Relaxed surfaces of RhGe (Pnma)

Miller indices refer to the conventional cell with roughly a = 5.7 Å, b = 3.2 Å, c = 6.5 Å. A slab's termination, or an adsorbate's site, needn't be the most stable one. Unless it was free, the lattice is the bulk crystal's, which may come from another functional.

A (011) slab with H2O added as an adsorbate (Ge24H2ORh24), relaxed in r2SCAN with the first 24 atoms held:
51
Lattice="5.6537 7.227 0 -5.6537 7.227 0 0 0 22.1285" pbc="T T F"
Ge -1.066 4.545 6.163
Ge -1.761 8.159 6.163
Ge 3.893 8.159 6.163
Ge -1.066 11.772 6.163
Rh 0.025 2.464 6.773
Rh -2.852 6.078 6.773
Rh 2.802 6.078 6.773
Rh 0.025 9.691 6.773
Rh -0.079 6.606 7.004
Rh -2.747 10.219 7.004
Rh 2.906 10.219 7.004
Rh -0.079 13.833 7.004
Ge 1.143 4.522 7.724
Ge -3.97 8.135 7.724
Ge 1.684 8.135 7.724
Ge 1.143 11.749 7.724
Ge -1.104 2.854 8.894
Ge -1.723 6.468 8.894
Ge 3.93 6.468 8.894
Ge -1.104 10.081 8.894
Rh 0.014 0.791 9.734
Rh -2.841 4.404 9.734
Rh 2.813 4.404 9.734
Rh 0.014 8.018 9.734
Rh -0.011 4.899 9.892
Rh -2.808 8.512 9.892
Rh 2.83 8.522 9.902
Rh -0.013 12.139 9.873
Ge 1.103 2.832 10.718
Ge -3.921 6.447 10.715
Ge 1.734 6.452 10.722
Ge 1.069 10.08 10.793
Ge -1.675 4.77 11.898
Ge -1.114 8.397 11.906
Ge 4.515 8.381 11.901
Ge -1.645 11.964 11.887
Rh 0.095 6.307 12.613
Rh -2.899 9.905 12.617
Rh 2.763 9.909 12.646
Rh 0.094 13.521 12.604
Rh -0.019 3.213 12.84
Rh -2.789 6.843 12.831
Rh 2.881 6.803 12.85
Rh -0.012 10.428 12.979
Ge 1.765 4.739 13.438
Ge 1.118 8.334 13.478
Ge -4.586 8.353 13.468
Ge 1.803 11.983 13.462
H -1.716 10.446 15.155
H -1.076 11.83 15.186
O -0.868 10.892 15.291

A (011) slab with NH3 added as an adsorbate (Ge24H3NRh24), relaxed in r2SCAN with the first 24 atoms held:
52
Lattice="5.6537 7.227 0 -5.6537 7.227 0 0 0 22.1285" pbc="T T F"
Ge -1.066 4.545 6.163
Ge -1.761 8.159 6.163
Ge 3.893 8.159 6.163
Ge -1.066 11.772 6.163
Rh 0.025 2.464 6.773
Rh -2.852 6.078 6.773
Rh 2.802 6.078 6.773
Rh 0.025 9.691 6.773
Rh -0.079 6.606 7.004
Rh -2.747 10.219 7.004
Rh 2.906 10.219 7.004
Rh -0.079 13.833 7.004
Ge 1.143 4.522 7.724
Ge -3.97 8.135 7.724
Ge 1.684 8.135 7.724
Ge 1.143 11.749 7.724
Ge -1.104 2.854 8.894
Ge -1.723 6.468 8.894
Ge 3.93 6.468 8.894
Ge -1.104 10.081 8.894
Rh 0.014 0.791 9.734
Rh -2.841 4.404 9.734
Rh 2.813 4.404 9.734
Rh 0.014 8.018 9.734
Rh -0.019 4.889 9.887
Rh -2.811 8.505 9.898
Rh 2.849 8.502 9.897
Rh -0.017 12.116 9.903
Ge 1.113 2.834 10.733
Ge -3.934 6.447 10.734
Ge 1.71 6.442 10.718
Ge 1.126 10.057 10.711
Ge -1.697 4.777 11.916
Ge -1.127 8.397 11.929
Ge 4.523 8.412 11.923
Ge -1.704 12.031 11.915
Rh 0.075 6.292 12.601
Rh -2.891 9.938 12.636
Rh 2.752 9.94 12.637
Rh 0.078 13.547 12.624
Rh -0.011 3.242 12.845
Rh 2.845 6.865 12.823
Rh -0.018 10.49 12.783
Rh -2.8 6.848 12.854
Ge 1.765 4.781 13.486
Ge -4.578 8.383 13.461
Ge 1.055 8.386 13.471
Ge 1.762 11.994 13.485
N 0.448 8.343 15.532
H -0.568 8.374 15.507
H 0.742 7.482 15.982
H 0.793 9.143 16.051

A (011) slab with NH3 added as an adsorbate (Ge24H3NRh24), relaxed in r2SCAN with the first 24 atoms held:
52
Lattice="5.6537 7.227 0 -5.6537 7.227 0 0 0 22.1285" pbc="T T F"
Ge -1.066 4.545 6.163
Ge -1.761 8.159 6.163
Ge 3.893 8.159 6.163
Ge -1.066 11.772 6.163
Rh 0.025 2.464 6.773
Rh -2.852 6.078 6.773
Rh 2.802 6.078 6.773
Rh 0.025 9.691 6.773
Rh -0.079 6.606 7.004
Rh -2.747 10.219 7.004
Rh 2.906 10.219 7.004
Rh -0.079 13.833 7.004
Ge 1.143 4.522 7.724
Ge -3.97 8.135 7.724
Ge 1.684 8.135 7.724
Ge 1.143 11.749 7.724
Ge -1.104 2.854 8.894
Ge -1.723 6.468 8.894
Ge 3.93 6.468 8.894
Ge -1.104 10.081 8.894
Rh 0.014 0.791 9.734
Rh -2.841 4.404 9.734
Rh 2.813 4.404 9.734
Rh 0.014 8.018 9.734
Rh -0.008 4.9 9.895
Rh -2.807 8.513 9.892
Rh 2.827 8.528 9.904
Rh -0.014 12.14 9.873
Ge 1.104 2.831 10.716
Ge -3.918 6.447 10.707
Ge 1.739 6.456 10.714
Ge 1.054 10.084 10.814
Ge -1.671 4.79 11.893
Ge -1.1 8.422 11.902
Ge 4.522 8.401 11.896
Ge -1.627 11.967 11.884
Rh 0.1 6.33 12.607
Rh -2.898 9.914 12.607
Rh 2.762 9.923 12.635
Rh 0.098 13.541 12.595
Rh -0.017 3.233 12.839
Rh 2.891 6.817 12.841
Rh -2.785 6.868 12.821
Rh -0.021 10.444 13.08
Ge 1.769 4.757 13.421
Ge 1.135 8.345 13.49
Ge -4.587 8.369 13.475
Ge 1.817 12.003 13.457
N -0.884 10.866 15.16
H -1.201 11.832 15.172
H -1.689 10.269 15.314
H -0.229 10.734 15.922
